Relaxed structures from a DFT study of gaseous AlMe2; name: dimethylaluminium

They can include metastable forms and fragments. An ion may have rearranged or come apart. Learned potentials proposed many of the starting structures.

The cation of AlMe2 (1 Al, 2 C and 6 H atoms, charge +1, singlet), relaxed in ωB97X-D3(BJ):
9
pbc="F F F"
Al 0.001 0.002 -0.001
C 0.395 0.55 1.778
H -0.525 0.63 2.366
H 1.055 -0.174 2.264
H 0.89 1.525 1.775
C -0.395 -0.55 -1.778
H -0.21 -1.622 -1.896
H -1.444 -0.351 -2.016
H 0.232 -0.009 -2.493

The anion of AlMe2 (1 Al, 2 C and 6 H atoms, charge -1, singlet), relaxed in ωB97X-D3(BJ):
9
pbc="F F F"
Al 1.188 -0.036 0.749
C -0.624 0.849 1.112
H -0.868 1.546 0.294
H -0.69 1.401 2.056
H -1.414 0.08 1.115
C 0.697 -0.851 -1.067
H -0.177 -1.513 -0.951
H 0.394 -0.049 -1.76
H 1.495 -1.428 -1.548
